Relaxed point defects in HfSn2O6 (Pmma)

Each is one defect in a periodic cell, named by the atoms that it adds and removes. Nearby atoms may have rearranged, and its site needn't be the most stable one. Unless it was free, the lattice is the bulk crystal's, which may come from another functional.

O in place of one Sn atom (Hf16O97Sn31, charge +2), loosely relaxed in r2SCAN:
144
Lattice="6.7731 -6.4134 0 6.7731 6.4134 0 0 0 20.3158" pbc="T T T"
O 5.084 -3.205 0.366
O 5.082 -0.001 0.373
O 11.859 0 0.371
O 5.084 3.208 0.366
O 7.158 -4.808 1.66
O 3.006 -1.603 1.658
Hf 5.082 -1.602 1.701
O 7.15 -1.602 1.703
O 9.783 -1.602 1.695
Hf 11.852 -1.602 1.698
Hf 1.694 -0.003 1.685
Hf 8.467 -0.001 1.699
O 3.002 1.606 1.653
Hf 5.082 1.604 1.697
O 7.153 1.606 1.694
O 9.781 1.607 1.688
Hf 11.852 1.603 1.697
Hf 8.467 3.204 1.748
O 7.155 4.811 1.666
Hf 8.467 -3.194 1.755
O 5.078 -3.208 3.02
O 5.069 0.002 3.02
O 11.857 0.002 3.019
O 5.076 3.206 3.02
O 8.471 -3.208 3.791
O 1.698 0.001 3.751
O 8.471 0 3.779
O 8.471 3.206 3.785
O 6.401 -4.812 5.08
Sn 5.081 -3.207 5.086
Sn 1.695 -1.601 5.102
O 3.761 -1.604 5.084
O 6.4 -1.604 5.083
Sn 8.468 -1.599 5.116
O 10.535 -1.605 5.088
Sn 5.081 -0.001 5.084
Sn 11.854 -0.002 5.084
Sn 1.695 1.599 5.107
O 3.762 1.602 5.087
O 6.4 1.603 5.083
Sn 8.468 1.597 5.114
O 10.536 1.603 5.088
Sn 5.081 3.206 5.086
O 6.402 4.81 5.078
O 8.465 -3.208 6.413
O 1.692 -0.003 6.402
O 8.465 -0.001 6.42
O 8.465 3.207 6.41
O 11.853 -0.004 7.15
O 5.084 -3.21 7.151
O 5.088 -0.004 7.15
O 5.085 3.204 7.151
O 7.149 -4.812 8.46
Sn 8.467 -3.213 8.473
O 3.014 -1.608 8.457
Sn 5.084 -1.608 8.46
O 7.153 -1.608 8.481
O 9.782 -1.608 8.477
Sn 1.695 -0.003 8.458
Sn 8.467 -0.003 8.477
O 3.013 1.601 8.457
Sn 5.083 1.598 8.46
O 7.153 1.602 8.478
O 9.782 1.602 8.475
Sn 11.852 1.598 8.459
Sn 8.467 3.206 8.469
Sn 5.079 4.806 8.46
O 7.149 4.806 8.46
O 5.079 -3.212 9.773
O 5.077 -0.005 9.774
O 11.853 -0.005 9.775
O 5.076 3.201 9.773
O 8.466 -3.232 10.544
O 1.691 -0.006 10.498
O 8.467 -0.005 10.539
O 8.467 3.218 10.537
O 6.388 -4.822 11.84
Sn 5.081 -3.213 11.833
O 3.77 -1.61 11.846
O 6.397 -1.613 11.833
Sn 8.464 -1.618 11.845
O 10.53 -1.613 11.833
Sn 5.085 -0.007 11.839
Sn 11.843 -0.007 11.839
O 3.765 1.59 11.838
O 6.394 1.604 11.834
Sn 8.463 1.606 11.843
O 10.533 1.604 11.837
Sn 5.071 3.199 11.833
O 6.382 4.802 11.847
Sn 1.688 -1.592 11.855
Sn 1.689 1.576 11.864
O 1.694 -0.014 13.123
O 8.462 -0.004 13.144
O 8.463 -3.216 13.165
O 8.462 3.208 13.153
O 5.116 -3.227 13.9
O 5.121 -0.007 13.896
O 11.809 -0.009 13.896
O 5.028 3.176 13.9
Sn 8.457 -3.226 15.225
Sn 5.101 -1.604 15.209
O 7.158 -1.603 15.231
O 9.773 -1.612 15.223
Sn 11.835 -1.611 15.208
Sn 8.469 0.011 15.195
Sn 5.115 1.576 15.214
O 7.164 1.618 15.221
O 9.767 1.624 15.216
Sn 11.821 1.578 15.212
Sn 8.458 3.278 15.216
O 7.116 -4.769 15.289
O 3.073 -1.652 15.289
O 3.025 1.621 15.276
O 7.082 4.757 15.282
O 1.743 0.171 15.772
O 5.095 -3.222 16.533
O 5.11 -0.004 16.543
O 11.812 -0.007 16.54
O 5.047 3.184 16.535
O 1.733 0.092 17.018
O 8.473 -3.205 17.307
O 8.471 0.006 17.262
O 8.467 3.207 17.3
O 6.419 -4.817 18.576
Hf 5.082 -3.206 18.613
O 3.745 -1.595 18.57
O 6.396 -1.604 18.606
Hf 8.467 -1.559 18.582
O 10.539 -1.604 18.614
Hf 5.088 0.001 18.62
Hf 11.847 0 18.616
O 3.744 1.597 18.592
O 6.396 1.607 18.606
Hf 8.467 1.572 18.581
O 10.539 1.608 18.611
Hf 5.079 3.207 18.611
O 6.417 4.821 18.562
Hf 8.467 -4.676 18.742
Hf 8.467 4.692 18.708
O 1.691 -0.001 19.829
O 8.462 0.005 19.921
O 8.463 3.183 19.94
O 8.461 -3.152 19.955
